Relaxed surfaces of Al3PtNi2 (Cmmm)

Miller indices refer to the conventional cell with roughly a = 5.0 Å, b = 8.9 Å, c = 4.0 Å. A slab's termination, or an adsorbate's site, needn't be the most stable one. Unless it was free, the lattice is the bulk crystal's, which may come from another functional.

A (001) slab (12 Al, 8 Ni and 4 Pt atoms), relaxed in r2SCAN with the first 12 atoms held:
24
Lattice="5.0098 0 0 2.5049 4.4343 0 0 0 28.3629" pbc="T T F"
Al 0 0 11.151
Pt 2.505 0 11.151
Ni 1.252 2.217 11.151
Ni 3.757 2.217 11.151
Al 2.505 1.567 13.171
Al 5.01 2.867 13.171
Al 0 0 15.192
Pt 2.505 0 15.192
Ni 1.252 2.217 15.192
Ni 3.757 2.217 15.192
Al 2.505 1.567 17.212
Al 5.01 2.867 17.212
Al 0 0 7.09
Pt 2.505 0 7.219
Ni 1.252 2.217 7.209
Ni 3.757 2.217 7.209
Al 2.505 1.561 9.125
Al 5.01 2.874 9.125
Ni 1.252 2.217 19.214
Ni 3.757 2.217 19.214
Al 0 0 19.266
Pt 2.505 0 19.252
Al 2.505 1.601 21.236
Al 5.01 2.833 21.236

A (001) slab (24 Al, 16 Ni and 8 Pt atoms), relaxed in r2SCAN:
48
Lattice="5.0098 0 0 0 8.8686 0 0 0 30.3833" pbc="T T F"
Al 2.505 1.712 7.223
Al 0 2.723 7.223
Pt 0 4.46 9.134
Al 2.505 4.473 9.071
Al 0 8.83 9.071
Pt 2.505 8.843 9.134
Ni 1.252 2.217 9.195
Ni 3.757 2.217 9.195
Ni 1.252 6.651 9.225
Ni 3.757 6.651 9.225
Al 0 5.994 11.149
Al 2.505 7.309 11.149
Al 2.505 1.53 11.15
Al 0 2.904 11.15
Al 0 0.006 13.169
Ni 1.252 2.217 13.162
Ni 3.757 2.217 13.162
Pt 0 4.443 13.17
Al 2.505 4.429 13.169
Ni 1.252 6.651 13.165
Ni 3.757 6.651 13.165
Pt 2.505 8.86 13.17
Al 2.505 1.574 15.177
Al 0 2.86 15.177
Al 0 6.009 15.207
Al 2.505 7.294 15.207
Pt 2.505 0.009 17.213
Ni 1.252 2.217 17.218
Ni 3.757 2.217 17.218
Pt 0 4.426 17.213
Al 2.505 4.44 17.214
Ni 1.252 6.651 17.221
Ni 3.757 6.651 17.221
Al 0 8.863 17.214
Al 2.505 1.559 19.235
Al 0 2.875 19.235
Al 0 5.964 19.233
Al 2.505 7.338 19.233
Pt 2.505 0.025 21.249
Ni 1.252 2.217 21.158
Ni 3.757 2.217 21.158
Pt 0 4.409 21.249
Ni 1.252 6.651 21.188
Ni 3.757 6.651 21.188
Al 0 0.039 21.312
Al 2.505 4.396 21.312
Al 0 6.146 23.16
Al 2.505 7.157 23.16

A (010) slab (12 Al, 8 Ni and 4 Pt atoms), relaxed in r2SCAN with the first 12 atoms held:
24
Lattice="4.0408 0 0 0 5.0098 0 0 0 30.3897" pbc="T T F"
Al 2.02 2.505 11.544
Ni 0 1.252 12.194
Ni 0 3.757 12.194
Al 2.02 0 12.844
Pt 0 0 14.411
Al 0 2.505 14.411
Al 2.02 0 15.979
Ni 0 1.252 16.628
Ni 0 3.757 16.628
Al 2.02 2.505 17.278
Al 0 0 18.845
Pt 0 2.505 18.845
Al 2.02 0 7.287
Ni 0 1.178 7.834
Ni 0 3.832 7.834
Al 2.02 2.505 8.319
Al 0 0 10.025
Pt 0 2.505 9.965
Al 2.02 2.505 20.435
Ni 0 1.242 21.054
Ni 0 3.768 21.054
Al 2.02 0 21.822
Al 0 2.505 23.145
Pt 0 0 23.287

A (110) slab (12 Al, 8 Ni and 4 Pt atoms), relaxed in r2SCAN with the first 12 atoms held:
24
Lattice="4.0408 0 0 0 5.0929 0 0 0 30.2578" pbc="T T F"
Al 2.02 5.061 11.472
Ni 0 1.15 12.243
Pt 0 3.696 12.243
Al 2.02 2.331 13.014
Ni 0 2.382 14.424
Al 0 4.928 14.424
Al 2.02 2.432 15.834
Pt 0 1.067 16.605
Ni 0 3.614 16.605
Al 2.02 4.795 17.376
Al 0 2.299 18.786
Ni 0 4.846 18.786
Al 2.02 2.559 7.365
Pt 0 1.266 7.925
Ni 0 3.754 7.978
Al 2.02 4.982 8.59
Al 0 2.437 10.088
Ni 0 4.996 10.052
Al 2.02 4.896 20.191
Ni 0 1.005 20.942
Pt 0 3.538 20.979
Al 2.02 2.148 21.823
Ni 0 2.195 23.13
Al 0 4.878 23.068

A (041) slab (18 Al, 12 Ni and 6 Pt atoms), relaxed in r2SCAN:
36
Lattice="5.0098 0 0 2.5049 9.2183 0 0 0 24.7433" pbc="T T F"
Al 2.505 8.762 7.142
Pt 5.01 1.907 7.547
Al 2.505 2.049 7.643
Ni 3.85 6.703 7.662
Ni 6.17 6.703 7.662
Al 5.01 4.593 7.832
Al 2.505 5.246 9.02
Ni 1.246 3.194 9.41
Ni 3.764 3.194 9.41
Pt 2.505 7.794 9.475
Al 5.01 7.81 9.567
Al 5.01 1.113 9.907
Al 2.505 1.741 10.996
Pt 2.505 4.262 11.366
Al 5.01 4.264 11.362
Ni 3.754 8.886 11.434
Ni 6.266 8.886 11.434
Al 2.505 6.801 11.825
Al 5.01 7.407 12.918
Ni 3.761 5.321 13.31
Ni 6.259 5.321 13.31
Pt 2.505 0.727 13.377
Al 5.01 0.725 13.381
Al 2.505 3.249 13.748
Al 5.01 3.877 14.836
Al 2.505 6.397 15.176
Ni 1.246 1.796 15.334
Ni 3.764 1.796 15.334
Pt 5.01 6.413 15.268
Al 5.01 8.962 15.723
Al 5.01 0.396 16.911
Al 2.505 2.941 17.101
Ni 3.665 7.505 17.081
Ni 6.355 7.505 17.081
Pt 5.01 3.083 17.196
Al 5.01 5.446 17.601
